Relaxed structures from a DFT study of these cases:
- bis(ethylcyclopentadienyl)ruthenium adsorbed on a full inhibitor layer of 3-hexyne (bound by hexyne + H* → C6H11*; 2.5 per nm²) on amorphous HfO2 with 6.7 OH per nm²
- the reaction O-H* + Ru(EtCp)2 → O-Ru(EtCp)* + EtCpH (Ru(EtCp)2 = bis(ethylcyclopentadienyl)ruthenium) at a full inhibitor layer of 3-hexyne (bound by hexyne + H* → C6H11*; 2.5 per nm²) on amorphous HfO2 with 6.7 OH per nm²
- the reaction O-[C6H11]* + Ru(EtCp)2 → O-Ru(EtCp)* + [C6H11]EtCp (Ru(EtCp)2 = bis(ethylcyclopentadienyl)ruthenium) at a full inhibitor layer of 3-hexyne (bound by hexyne + H* → C6H11*; 2.5 per nm²) on amorphous HfO2 with 6.7 OH per nm²
- bis(ethylcyclopentadienyl)ruthenium adsorbed on a full inhibitor layer of 3-hexyne (bound by hexyne + H* → C6H11*; 2.5 per nm²), less one molecule per cell, on amorphous HfO2 with 6.7 OH per nm²
- the reaction O-H* + Ru(EtCp)2 → O-Ru(EtCp)* + EtCpH (Ru(EtCp)2 = bis(ethylcyclopentadienyl)ruthenium) at a full inhibitor layer of 3-hexyne (bound by hexyne + H* → C6H11*; 2.5 per nm²), less one molecule per cell, on amorphous HfO2 with 6.7 OH per nm²
- the reaction O-[C6H11]* + Ru(EtCp)2 → O-Ru(EtCp)* + [C6H11]EtCp (Ru(EtCp)2 = bis(ethylcyclopentadienyl)ruthenium) at a full inhibitor layer of 3-hexyne (bound by hexyne + H* → C6H11*; 2.5 per nm²), less one molecule per cell, on amorphous HfO2 with 6.7 OH per nm²

They can include metastable forms and reference structures, such as a clean host or a free molecule. Learned potentials proposed many of the starting structures, and made any amorphous part.

A slab (C12H34Hf28O63), relaxed in r2SCAN+rVV10 with the first 49 atoms held:
137
Lattice="11.0452 0 0 -0.3012 10.8186 0 0 0 30" pbc="T T F"
H 3.936 6.808 6
O 4.147 7.473 6.655
H 0.503 1.544 7.021
H 2.618 3.776 7.005
O 1.034 0.885 7.479
O 1.971 3.436 7.627
H 6.892 8.544 7.691
O 1.544 9.102 7.87
O 9.528 8.735 8.066
Hf 3.057 7.979 8.209
H 4.377 10.627 8.22
O 2.018 6.307 8.3
O 4.565 9.685 8.312
O 6.901 8.257 8.61
Hf -0.088 9.996 8.559
O 10.165 4.413 8.75
Hf 2.333 1.742 8.914
O 4.261 1.958 8.916
Hf 1.026 4.792 8.981
H 6.879 6.044 8.958
O 9.872 0.572 9.287
O 6.962 5.309 9.578
O 7.571 2.533 9.751
Hf 8.725 8.243 9.782
O 1.72 0.124 9.932
Hf 5.617 9.168 10.042
O 1.548 3.061 10.13
Hf 8.717 4.309 10.109
O 3.958 7.954 10.117
Hf 5.618 2.347 10.356
O 9.403 6.454 10.389
O 10.53 9.066 10.431
O 5.564 0.263 10.567
Hf 8.797 1.012 10.78
O 7.66 9.826 10.836
O 0.983 5.385 10.872
O 5.046 4.194 10.951
O 6.887 7.56 10.973
O 9.74 2.813 11.216
Hf 6.206 5.764 11.69
O 1.466 8.172 11.661
Hf 0.733 10.249 11.7
Hf -0.152 6.857 11.828
Hf 0.517 3.438 11.92
O 7.726 4.499 11.956
O 4.279 2.079 12.061
O 6.846 1.814 12.203
Hf 3.387 7.977 12.179
O 5.192 9.052 12.168
O 9.949 0.167 12.269
O 0.978 1.476 12.338
O 4.174 6.117 12.328
Hf 5.164 0.303 12.64
O 10.291 5.038 12.59
O 2.79 10.18 12.554
Hf 4.028 4 12.776
O 9.409 8.096 12.802
Hf 7.384 8.69 12.752
O 2.085 3.88 13.148
O 6.759 6.874 13.469
O 6.698 10.456 13.491
Hf 7.477 3.133 13.598
O 5.784 4.278 13.592
O 0.447 9.904 13.73
O 0.409 6.862 13.911
Hf 10.782 1.06 13.987
O -0.077 3.152 14.211
O 8.857 1.737 14.287
O 3.02 8.109 14.251
O 4.451 0.1 14.538
Hf 10.237 5.15 14.575
O 8.285 4.705 14.824
Hf 10.159 8.602 14.754
Hf 2.25 10.078 14.758
H 5.748 4.947 14.876
O 7.92 8.753 14.859
O 6.522 1.881 15.007
O 3.189 5.211 14.993
Hf 7.905 0.146 15.147
O 1.564 1.225 15.066
Hf 1.85 3.319 15.138
O 3.895 2.877 15.216
Hf 7.459 6.658 15.386
Hf 1.929 6.795 15.379
O 9.617 10.519 15.391
O 9.497 6.833 15.6
O 0.748 5.037 15.818
O 5.833 5.377 15.805
O 0.993 8.621 15.864
Hf 4.918 1.355 16.056
O 3.101 10.722 16.706
O 6.596 0.088 16.769
Hf 4.18 4.647 16.77
O 2.352 3.55 17.215
O 2.962 6.416 17.186
O 7.034 7.418 17.153
H 6.153 10.094 17.316
H 2.781 0.033 17.429
H 4.76 8.439 17.431
O 5.03 2.803 17.557
H 1.675 4.114 17.608
H 9.579 3.873 17.668
H 7.165 4.335 17.696
H 9.369 8.332 17.901
H 3.161 6.888 18
H 9.634 5.54 18.236
C 6.637 8.077 18.232
H 5.684 2.977 18.257
C 5.398 8.617 18.296
H 8.737 9.898 18.428
O 4.946 5.325 18.522
C 9.627 4.498 18.566
C 7.141 4.496 18.773
C 8.959 8.878 18.752
H 2.716 8.777 18.936
H 10.575 4.289 19.067
H 4.598 10.388 19.21
C 6.012 5.044 19.28
C 7.705 8.182 19.284
C 4.754 9.325 19.447
C 8.434 4.21 19.479
H 9.732 8.931 19.52
H 7.961 7.161 19.589
H 8.488 3.16 19.797
C 3.395 8.712 19.792
H 3.505 7.658 20.065
H 7.327 8.702 20.165
H 5.4 9.305 20.328
H 8.523 4.803 20.394
H 2.919 9.228 20.628
C 5.804 5.402 20.725
H 3.72 4.813 20.76
H 5.599 6.479 20.767
H 4.823 3.566 21.342
C 4.629 4.641 21.338
H 6.712 5.22 21.301
H 4.449 4.957 22.366

A slab (C12H34Hf28O63), relaxed in r2SCAN+rVV10 with the first 49 atoms held:
137
Lattice="11.0452 0 0 -0.3012 10.8186 0 0 0 30" pbc="T T F"
H 3.936 6.808 6
O 4.147 7.473 6.655
H 0.503 1.544 7.021
H 2.618 3.776 7.005
O 1.034 0.885 7.479
O 1.971 3.436 7.627
H 6.892 8.544 7.691
O 1.544 9.102 7.87
O 9.528 8.735 8.066
Hf 3.057 7.979 8.209
H 4.377 10.627 8.22
O 2.018 6.307 8.3
O 4.565 9.685 8.312
O 6.901 8.257 8.61
Hf -0.088 9.996 8.559
O 10.165 4.413 8.75
Hf 2.333 1.742 8.914
O 4.261 1.958 8.916
Hf 1.026 4.792 8.981
H 6.879 6.044 8.958
O 9.872 0.572 9.287
O 6.962 5.309 9.578
O 7.571 2.533 9.751
Hf 8.725 8.243 9.782
O 1.72 0.124 9.932
Hf 5.617 9.168 10.042
O 1.548 3.061 10.13
Hf 8.717 4.309 10.109
O 3.958 7.954 10.117
Hf 5.618 2.347 10.356
O 9.403 6.454 10.389
O 10.53 9.066 10.431
O 5.564 0.263 10.567
Hf 8.797 1.012 10.78
O 7.66 9.826 10.836
O 0.983 5.385 10.872
O 5.046 4.194 10.951
O 6.887 7.56 10.973
O 9.74 2.813 11.216
Hf 6.206 5.764 11.69
O 1.466 8.172 11.661
Hf 0.733 10.249 11.7
Hf -0.152 6.857 11.828
Hf 0.517 3.438 11.92
O 7.726 4.499 11.956
O 4.279 2.079 12.061
O 6.846 1.814 12.203
Hf 3.387 7.977 12.179
O 5.192 9.052 12.168
O 9.964 0.174 12.263
O 0.993 1.485 12.348
O 4.178 6.121 12.344
Hf 5.164 0.3 12.632
O 10.289 5.044 12.595
O 2.788 10.185 12.555
Hf 4.039 3.967 12.812
O 9.406 8.107 12.798
Hf 7.381 8.693 12.753
O 2.078 3.951 13.143
O 6.763 6.882 13.476
O 6.7 10.464 13.49
Hf 7.496 3.149 13.58
O 5.812 4.31 13.588
O 0.448 9.913 13.734
O 0.394 6.886 13.916
Hf 10.79 1.068 13.992
O -0.068 3.159 14.206
O 8.864 1.743 14.276
O 3.003 8.113 14.251
O 4.464 0.07 14.535
Hf 10.242 5.162 14.579
Hf 10.146 8.611 14.749
O 8.29 4.712 14.826
Hf 2.25 10.079 14.759
H 5.76 4.919 14.894
O 7.924 8.763 14.861
O 6.535 1.913 14.994
O 3.899 2.851 14.982
Hf 7.906 0.16 15.144
O 1.559 1.24 15.087
Hf 1.853 3.338 15.121
O 3.189 5.231 15.066
Hf 7.457 6.657 15.387
Hf 1.906 6.818 15.395
O 9.615 10.531 15.392
O 9.492 6.842 15.604
O 0.766 5.053 15.798
O 5.842 5.351 15.827
O 0.987 8.641 15.876
Hf 4.902 1.409 15.971
O 3.111 10.758 16.699
O 6.578 0.141 16.75
Hf 4.165 4.758 16.819
O 6.999 7.435 17.139
O 2.403 3.53 17.188
O 2.989 6.525 17.197
H 6.13 10.155 17.303
O 4.94 2.836 17.526
H 9.485 3.836 17.541
H 4.76 8.509 17.473
H 2.529 10.768 17.463
H 2.644 2.761 17.712
H 7.115 4.336 17.673
H 9.391 8.245 17.858
H 3.105 6.984 18.033
H 5.646 2.978 18.184
H 9.627 5.47 18.187
C 6.647 8.101 18.229
C 5.423 8.671 18.323
H 8.81 9.84 18.362
C 9.597 4.413 18.466
O 4.949 5.372 18.579
C 9.005 8.819 18.702
C 7.121 4.467 18.755
H 10.561 4.15 18.903
H 2.759 8.828 19.073
C 6.026 5.042 19.305
C 7.738 8.168 19.259
H 4.648 10.44 19.26
C 8.428 4.123 19.41
H 9.787 8.862 19.462
C 4.819 9.379 19.495
H 7.966 7.138 19.558
H 8.461 3.061 19.689
C 3.479 8.755 19.895
H 3.605 7.698 20.146
H 7.398 8.701 20.148
H 8.562 4.68 20.342
H 5.497 9.367 20.351
H 3.764 4.873 20.845
C 5.868 5.383 20.758
H 5.703 6.466 20.821
H 3.039 9.257 20.759
H 6.784 5.159 21.306
H 4.836 3.576 21.38
C 4.681 4.658 21.394
H 4.542 4.968 22.431

A slab (C26H52Hf28O63Ru), relaxed in r2SCAN+rVV10 with the first 49 atoms held:
170
Lattice="11.0452 0 0 -0.3012 10.8186 0 0 0 35" pbc="T T F"
H 3.936 6.808 6
O 4.147 7.473 6.655
H 0.503 1.544 7.021
H 2.618 3.776 7.005
O 1.034 0.885 7.479
O 1.971 3.436 7.627
H 6.892 8.544 7.691
O 1.544 9.102 7.869
O 9.528 8.735 8.066
Hf 3.057 7.979 8.209
H 4.377 10.627 8.22
O 2.018 6.307 8.3
O 4.565 9.685 8.311
O 6.901 8.257 8.61
Hf -0.088 9.996 8.559
O 10.165 4.413 8.75
Hf 2.333 1.742 8.914
O 4.261 1.958 8.916
Hf 1.026 4.792 8.981
H 6.879 6.044 8.958
O 9.872 0.572 9.287
O 6.962 5.309 9.578
O 7.571 2.533 9.751
Hf 8.725 8.243 9.782
O 1.72 0.124 9.932
Hf 5.617 9.168 10.042
O 1.548 3.061 10.13
Hf 8.717 4.309 10.109
O 3.958 7.954 10.117
Hf 5.618 2.347 10.356
O 9.403 6.454 10.389
O 10.53 9.066 10.431
O 5.564 0.263 10.567
Hf 8.797 1.012 10.78
O 7.66 9.826 10.836
O 0.983 5.385 10.872
O 5.046 4.194 10.951
O 6.887 7.56 10.973
O 9.74 2.813 11.216
Hf 6.206 5.764 11.69
O 1.466 8.172 11.661
Hf 0.733 10.249 11.7
Hf -0.152 6.857 11.828
Hf 0.517 3.438 11.92
O 7.726 4.499 11.956
O 4.279 2.079 12.061
O 6.846 1.814 12.203
Hf 3.387 7.977 12.179
O 5.192 9.052 12.168
O 9.963 0.175 12.259
O 0.991 1.492 12.338
O 4.176 6.133 12.352
Hf 5.169 0.311 12.64
O 10.285 5.044 12.602
O 2.782 10.194 12.569
Hf 7.379 8.699 12.745
Hf 4.021 3.95 12.822
O 9.403 8.106 12.79
O 2.053 4.016 13.171
O 6.766 6.885 13.476
O 6.714 10.476 13.462
Hf 7.466 3.166 13.581
O 5.799 4.342 13.591
O 0.443 9.903 13.726
O 0.379 6.884 13.93
Hf 10.783 1.073 13.972
O -0.057 3.159 14.243
O 8.857 1.767 14.29
O 2.991 8.099 14.259
O 4.497 0.024 14.549
Hf 10.234 5.158 14.586
Hf 10.127 8.615 14.734
Hf 2.259 10.099 14.743
O 3.864 2.802 14.774
O 7.912 8.775 14.846
O 6.495 1.906 14.938
O 8.28 4.713 14.86
O 1.565 1.211 15.046
H 5.698 4.952 14.983
Hf 7.873 0.186 15.127
Hf 1.893 3.343 15.193
O 3.192 5.218 15.184
Hf 7.42 6.671 15.379
Hf 1.882 6.823 15.399
O 9.599 10.538 15.367
O 9.461 6.854 15.611
O 0.736 5.055 15.844
Hf 4.823 1.488 15.929
O 5.798 5.4 15.89
O 0.977 8.655 15.889
H 10.755 2.542 16.359
O 3.377 0.069 16.708
O 6.526 0.2 16.724
H 0.763 0.123 17.048
Hf 4.101 4.812 16.965
O 6.898 7.562 17.085
O 2.602 3.353 17.194
H 5.996 10.186 17.196
H 2.73 0.44 17.325
C 10.767 2.093 17.34
O 2.853 6.546 17.28
H 4.502 8.408 17.293
O 5.256 2.993 17.365
H 6.18 3.173 17.572
H 8.989 8.822 17.575
C 0.314 0.843 17.71
H 2.947 7.137 18.029
H 7.436 4.809 18.076
C 6.422 8.287 18.08
C 5.134 8.69 18.13
H 8.419 10.389 18.163
H 9.251 6.796 18.289
C 10.117 2.665 18.447
H 9.542 3.574 18.442
H 10.261 5.382 18.444
C 8.652 9.364 18.46
H 2.452 9.196 18.553
O 5.012 5.491 18.66
Ru 1.28 2.391 18.947
C 9.673 6.104 19.015
H 4.53 10.561 18.953
C 0.031 0.665 19.084
C 7.311 5.176 19.095
C 7.459 8.67 19.096
H 4.185 3.518 19.189
H 9.485 9.389 19.159
C 4.499 9.497 19.221
C 6.07 5.57 19.465
C 3.045 9.099 19.468
C 10.305 1.784 19.559
H 10.372 6.662 19.645
H 7.808 7.756 19.573
H 3.745 0.976 19.747
H 0.022 10.629 19.674
H 1.294 5.709 19.757
H 3.036 5.876 19.818
H 2.984 8.065 19.82
C 8.571 5.452 19.869
H 7.025 9.298 19.875
C 3.139 1.825 20.018
H 7.64 2.371 20.077
C 3.655 3.227 20.081
H 7.927 0.632 20.21
H 5.056 9.4 20.157
H 2.581 9.721 20.238
C 2.356 3.96 20.345
H 8.979 4.543 20.335
C 2.181 5.445 20.336
C 8.099 1.594 20.694
H 8.342 6.111 20.711
C 1.997 1.742 20.846
C 5.791 6.206 20.817
H 4.758 6.554 20.811
C 9.598 1.866 20.874
H 4.366 3.37 20.911
H 6.406 7.106 20.916
C 1.504 3.079 21.02
H 1.569 0.853 21.286
H 9.715 2.856 21.32
H 10.035 1.145 21.571
H 0.617 3.355 21.568
H 7.593 1.591 21.661
C 2.073 6.028 21.748
H 2.006 7.117 21.715
H 7.039 4.895 22.035
C 6.037 5.325 22.044
H 5.33 4.497 22.097
H 1.185 5.657 22.264
H 2.945 5.761 22.351
H 5.929 5.909 22.962

A slab (C19H42Hf28O63Ru), relaxed in r2SCAN+rVV10 with the first 49 atoms held:
153
Lattice="11.0452 0 0 -0.3012 10.8186 0 0 0 35" pbc="T T F"
H 3.936 6.808 6
O 4.147 7.473 6.655
H 0.503 1.544 7.021
H 2.618 3.776 7.005
O 1.034 0.885 7.479
O 1.971 3.436 7.627
H 6.892 8.544 7.691
O 1.544 9.102 7.869
O 9.528 8.735 8.066
Hf 3.057 7.979 8.209
H 4.377 10.627 8.22
O 2.018 6.307 8.3
O 4.565 9.685 8.311
O 6.901 8.257 8.61
Hf -0.088 9.996 8.559
O 10.165 4.413 8.75
Hf 2.333 1.742 8.914
O 4.261 1.958 8.916
Hf 1.026 4.792 8.981
H 6.879 6.044 8.958
O 9.872 0.572 9.287
O 6.962 5.309 9.578
O 7.571 2.533 9.751
Hf 8.725 8.243 9.782
O 1.72 0.124 9.932
Hf 5.617 9.168 10.042
O 1.548 3.061 10.13
Hf 8.717 4.309 10.109
O 3.958 7.954 10.117
Hf 5.618 2.347 10.356
O 9.403 6.454 10.389
O 10.53 9.066 10.431
O 5.564 0.263 10.567
Hf 8.797 1.012 10.78
O 7.66 9.826 10.836
O 0.983 5.385 10.872
O 5.046 4.194 10.951
O 6.887 7.56 10.973
O 9.74 2.813 11.216
Hf 6.206 5.764 11.69
O 1.466 8.172 11.661
Hf 0.733 10.249 11.7
Hf -0.152 6.857 11.828
Hf 0.517 3.438 11.92
O 7.726 4.499 11.956
O 4.279 2.079 12.061
O 6.846 1.814 12.203
Hf 3.387 7.977 12.179
O 5.192 9.052 12.168
O 9.95 0.171 12.27
O 0.981 1.482 12.338
O 4.177 6.122 12.344
Hf 5.174 0.306 12.636
O 10.289 5.042 12.596
O 2.785 10.189 12.558
Hf 7.385 8.693 12.746
Hf 4.035 3.971 12.816
O 9.406 8.102 12.794
O 2.074 3.932 13.149
O 6.766 6.883 13.475
O 6.715 10.464 13.474
Hf 7.487 3.148 13.586
O 5.808 4.314 13.596
O 0.444 9.906 13.728
O 0.392 6.881 13.917
Hf 10.784 1.066 13.985
O -0.074 3.156 14.216
O 8.863 1.747 14.294
O 3.001 8.109 14.252
O 4.488 0.044 14.535
Hf 10.236 5.159 14.58
Hf 10.15 8.61 14.744
Hf 2.26 10.089 14.749
O 8.282 4.716 14.839
H 5.747 4.955 14.903
O 7.925 8.767 14.855
O 1.566 1.218 15.049
O 6.521 1.884 14.96
O 3.898 2.857 14.991
O 3.182 5.227 15.044
Hf 7.897 0.158 15.139
Hf 1.849 3.334 15.138
Hf 7.452 6.676 15.386
Hf 1.904 6.814 15.392
O 9.618 10.532 15.406
O 9.488 6.847 15.604
O 0.754 5.05 15.809
O 5.821 5.396 15.83
O 0.977 8.643 15.877
Hf 4.892 1.412 15.978
O 3.091 10.808 16.694
O 6.58 0.142 16.754
Hf 4.148 4.72 16.804
O 7.001 7.478 17.141
O 2.455 3.47 17.172
O 2.962 6.484 17.195
H 2.737 0.352 17.31
H 6.112 10.156 17.302
H 0.094 10.799 17.292
H 4.703 8.481 17.403
O 5.092 2.876 17.466
H 9.579 4.391 17.616
H 7.144 4.664 17.687
H 9.308 8.446 17.932
H 9.782 2.003 17.961
H 3.097 6.928 18.036
H 5.813 3.055 18.096
C 0.437 0.556 18.207
C 6.578 8.119 18.22
H 9.445 5.995 18.314
C 5.335 8.651 18.274
Ru 1.517 2.358 18.405
H 8.615 9.982 18.469
C 10.599 1.628 18.561
C 9.567 4.939 18.563
O 4.848 5.339 18.618
C 7.105 4.676 18.774
C 8.868 8.967 18.785
H 10.552 4.81 19.019
H 2.672 8.538 19.103
H 4.37 10.337 19.176
C 1.384 0.412 19.268
C 5.932 5.038 19.338
C 7.626 8.231 19.291
H 1.901 10.527 19.297
C 4.674 9.315 19.442
C 8.424 4.446 19.452
H 7.899 7.214 19.591
H 9.63 9.041 19.564
H 8.568 3.38 19.672
C -0.041 2.121 19.841
C 3.43 8.542 19.894
H 3.684 7.505 20.126
H 7.226 8.733 20.172
C 1.094 1.378 20.28
H 5.364 9.41 20.282
H 10.57 2.959 20.362
H 8.464 4.957 20.42
H 3.851 3.945 20.643
C 5.684 5.082 20.818
H 2.97 8.988 20.78
H 5.262 2.97 21.063
H 5.205 6.037 21.058
C 4.768 3.93 21.236
H 2.933 1.545 21.317
H 6.623 5.034 21.373
C 1.862 1.573 21.547
H 1.655 3.73 21.65
H 1.67 0.709 22.196
C 1.511 2.856 22.288
H 4.497 3.991 22.292
H 0.47 2.846 22.619
H 2.14 2.978 23.17

A slab (C26H52Hf28O63Ru), relaxed in r2SCAN+rVV10 with the first 49 atoms held:
170
Lattice="11.0452 0 0 -0.3012 10.8186 0 0 0 35" pbc="T T F"
H 3.936 6.808 6
O 4.147 7.473 6.655
H 0.503 1.544 7.021
H 2.618 3.776 7.005
O 1.034 0.885 7.479
O 1.971 3.436 7.627
H 6.892 8.544 7.691
O 1.544 9.102 7.869
O 9.528 8.735 8.066
Hf 3.057 7.979 8.209
H 4.377 10.627 8.22
O 2.018 6.307 8.3
O 4.565 9.685 8.311
O 6.901 8.257 8.61
Hf -0.088 9.996 8.559
O 10.165 4.413 8.75
Hf 2.333 1.742 8.914
O 4.261 1.958 8.916
Hf 1.026 4.792 8.981
H 6.879 6.044 8.958
O 9.872 0.572 9.287
O 6.962 5.309 9.578
O 7.571 2.533 9.751
Hf 8.725 8.243 9.782
O 1.72 0.124 9.932
Hf 5.617 9.168 10.042
O 1.548 3.061 10.13
Hf 8.717 4.309 10.109
O 3.958 7.954 10.117
Hf 5.618 2.347 10.356
O 9.403 6.454 10.389
O 10.53 9.066 10.431
O 5.564 0.263 10.567
Hf 8.797 1.012 10.78
O 7.66 9.826 10.836
O 0.983 5.385 10.872
O 5.046 4.194 10.951
O 6.887 7.56 10.973
O 9.74 2.813 11.216
Hf 6.206 5.764 11.69
O 1.466 8.172 11.661
Hf 0.733 10.249 11.7
Hf -0.152 6.857 11.828
Hf 0.517 3.438 11.92
O 7.726 4.499 11.956
O 4.279 2.079 12.061
O 6.846 1.814 12.203
Hf 3.387 7.977 12.179
O 5.192 9.052 12.168
O 9.964 0.186 12.265
O 1.005 1.494 12.367
O 4.179 6.139 12.358
O 10.273 5.042 12.599
O 2.776 10.187 12.582
Hf 5.175 0.319 12.658
Hf 4.037 3.945 12.808
O 9.413 8.115 12.816
Hf 7.378 8.684 12.758
O 2.053 4.085 13.142
O 6.795 6.878 13.476
O 6.715 10.459 13.489
Hf 7.424 3.176 13.594
O 5.781 4.373 13.637
O 0.434 9.906 13.735
O 0.428 6.833 13.913
Hf 10.751 1.065 13.995
O -0.053 3.146 14.183
O 8.827 1.783 14.329
O 3.004 8.085 14.251
O 4.474 0.031 14.564
O 3.804 2.716 14.573
Hf 10.253 5.13 14.586
Hf 10.147 8.627 14.75
Hf 2.251 10.074 14.751
O 6.427 1.884 14.906
O 8.284 4.721 14.873
O 7.893 8.747 14.908
O 1.511 1.199 15.106
Hf 1.881 3.307 15.054
H 5.615 5.196 15.121
Hf 7.831 0.207 15.163
O 3.173 5.12 15.29
Hf 7.507 6.697 15.409
Hf 1.925 6.807 15.371
O 9.566 10.537 15.384
O 9.542 6.833 15.569
Hf 4.704 1.549 15.915
O 0.756 4.962 15.878
O 0.975 8.609 15.869
O 5.783 5.663 15.994
O 3.057 10.815 16.713
O 6.478 0.271 16.762
O 2.971 2.974 16.94
H 8.18 3.128 16.943
H 6.375 3.395 16.902
O 5.454 3.187 17.084
Hf 4.129 4.876 17.082
O 3.049 6.798 17.163
H 2.632 0.234 17.299
O 7.366 7.366 17.336
H 9.765 8.74 17.303
H 6.171 10.351 17.393
H 9.172 1.924 17.763
H 2.664 2.82 17.85
C 8.708 2.91 17.875
H 9.511 3.648 17.949
H 9.801 6.307 17.976
H 2.936 7.307 17.967
H 1.013 4.835 18.173
C 7.852 8.297 18.153
C 9.351 8.407 18.26
H 0.73 2.183 18.402
C 10.037 7.112 18.672
H 0.077 7.244 18.668
H 5.973 8.918 18.81
O 3.68 4.734 18.927
C 7.045 9.084 18.897
H 7.012 2.221 19.005
H 7.863 5.153 18.974
H 9.606 9.204 18.961
H 4.951 2.226 19.101
C 7.806 2.962 19.106
C 0.9 4.297 19.105
C 0.809 2.89 19.216
H 4.788 7.134 19.227
H 8.319 0.121 19.429
C 7.273 4.337 19.391
H 9.726 6.805 19.674
C 7.5 10.1 19.912
H 5.869 0.229 20.039
H 8.399 2.638 19.978
C 4.656 2.555 20.085
H 6.956 6.669 20.139
C 6.235 4.681 20.173
Ru 2.671 3.601 20.324
C 4.847 6.92 20.295
C 0.864 4.877 20.408
C 0.75 2.589 20.613
H 0.886 5.931 20.639
C 6.121 6.131 20.593
H 3.941 6.383 20.566
H 8.228 9.659 20.604
C 6.328 10.649 20.712
H 3.352 0.886 20.78
H 4.884 7.877 20.823
C 3.792 1.86 20.943
C 5.426 3.609 20.887
H 0.664 1.601 21.045
H 5.857 9.865 21.311
H 6.933 0.636 21.383
C 0.745 3.817 21.356
H 6.181 3.049 21.478
H 6.307 6.166 21.674
C 4.267 3.957 21.833
C 3.547 2.736 22.046
H 9.594 5.005 22.448
H 9.434 3.263 22.648
H 4.414 5.972 22.597
C 0.435 3.983 22.806
H 2.926 2.519 22.905
C 9.969 4.145 23.007
C 4.324 4.95 22.959
H 0.959 4.86 23.196
H 0.788 3.117 23.373
H 6.441 4.7 23.41
H 3.377 4.9 23.507
C 5.478 4.641 23.921
H 9.728 4.287 24.061
H 5.383 3.633 24.331
H 5.495 5.348 24.752

A slab (C13H32Hf28O63Ru), relaxed in r2SCAN+rVV10 with the first 49 atoms held:
137
Lattice="11.0452 0 0 -0.3012 10.8186 0 0 0 35" pbc="T T F"
H 3.936 6.808 6
O 4.147 7.473 6.655
H 0.503 1.544 7.021
H 2.618 3.776 7.005
O 1.034 0.885 7.479
O 1.971 3.436 7.627
H 6.892 8.544 7.691
O 1.544 9.102 7.869
O 9.528 8.735 8.066
Hf 3.057 7.979 8.209
H 4.377 10.627 8.22
O 2.018 6.307 8.3
O 4.565 9.685 8.311
O 6.901 8.257 8.61
Hf -0.088 9.996 8.559
O 10.165 4.413 8.75
Hf 2.333 1.742 8.914
O 4.261 1.958 8.916
Hf 1.026 4.792 8.981
H 6.879 6.044 8.958
O 9.872 0.572 9.287
O 6.962 5.309 9.578
O 7.571 2.533 9.751
Hf 8.725 8.243 9.782
O 1.72 0.124 9.932
Hf 5.617 9.168 10.042
O 1.548 3.061 10.13
Hf 8.717 4.309 10.109
O 3.958 7.954 10.117
Hf 5.618 2.347 10.356
O 9.403 6.454 10.389
O 10.53 9.066 10.431
O 5.564 0.263 10.567
Hf 8.797 1.012 10.78
O 7.66 9.826 10.836
O 0.983 5.385 10.872
O 5.046 4.194 10.951
O 6.887 7.56 10.973
O 9.74 2.813 11.216
Hf 6.206 5.764 11.69
O 1.466 8.172 11.661
Hf 0.733 10.249 11.7
Hf -0.152 6.857 11.828
Hf 0.517 3.438 11.92
O 7.726 4.499 11.956
O 4.279 2.079 12.061
O 6.846 1.814 12.203
Hf 3.387 7.977 12.179
O 5.192 9.052 12.168
O 9.964 0.183 12.264
O 1 1.492 12.358
O 4.181 6.134 12.357
O 10.28 5.043 12.602
O 2.781 10.194 12.575
Hf 5.171 0.311 12.65
Hf 4.041 3.945 12.818
O 9.414 8.111 12.814
Hf 7.384 8.687 12.752
O 2.064 4.045 13.137
O 6.786 6.878 13.475
O 6.716 10.463 13.478
Hf 7.461 3.164 13.588
O 5.801 4.354 13.622
O 0.44 9.911 13.733
O 0.41 6.852 13.916
Hf 10.767 1.065 13.994
O -0.052 3.154 14.191
O 3.007 8.103 14.244
O 8.845 1.769 14.315
O 4.489 0.032 14.561
Hf 10.253 5.145 14.59
O 3.843 2.747 14.679
Hf 10.152 8.622 14.76
Hf 2.254 10.089 14.754
O 6.468 1.894 14.933
O 8.296 4.719 14.857
O 7.903 8.755 14.883
H 5.706 5.03 14.977
Hf 7.858 0.184 15.15
O 1.531 1.216 15.092
Hf 1.882 3.321 15.069
O 3.195 5.173 15.188
Hf 7.491 6.698 15.396
Hf 1.924 6.819 15.362
O 9.585 10.531 15.389
O 9.527 6.844 15.611
Hf 4.781 1.51 15.937
O 0.771 4.986 15.857
O 5.813 5.502 15.883
O 0.983 8.629 15.865
O 3.373 0.01 16.704
O 6.524 0.217 16.747
O 2.838 3.163 17.024
Hf 4.19 4.894 16.962
O 3.056 6.749 17.119
O 5.392 3.112 17.233
H 6.341 3.268 17.202
O 7.116 7.378 17.223
H 2.682 0.235 17.335
H 6.1 10.248 17.315
H 4.923 8.636 17.389
H 2.432 3.154 17.903
H 3.049 7.203 17.966
H 0.467 4.846 18.101
C 6.655 7.962 18.322
C 5.49 8.649 18.321
O 4.29 5.24 18.936
H 8.323 5.817 18.918
H 2.794 9.054 18.854
C 0.713 4.876 19.155
H 8.514 8.259 19.289
H 4.814 10.452 19.257
C 7.562 7.76 19.505
C 4.85 9.374 19.467
H 0.834 7.077 19.572
H 0.861 2.71 19.746
C 3.422 8.9 19.737
C 7.819 6.275 19.771
Ru 2.7 4.951 19.856
H 6.878 5.745 19.937
C 0.913 6.06 19.933
C 0.93 3.753 20.023
H 3.411 7.835 19.993
H 7.143 8.234 20.393
H 5.446 9.266 20.375
H 8.456 6.143 20.648
H 2.965 9.452 20.563
C 1.25 4.246 21.318
C 1.256 5.671 21.273
H 2.039 7.484 22.045
H 1.515 3.649 22.177
C 1.523 6.594 22.413
H 10.599 7.512 22.421
H 2.197 6.107 23.123
C 0.225 7.003 23.115
H 10.745 6.129 23.504
H 0.429 7.678 23.948
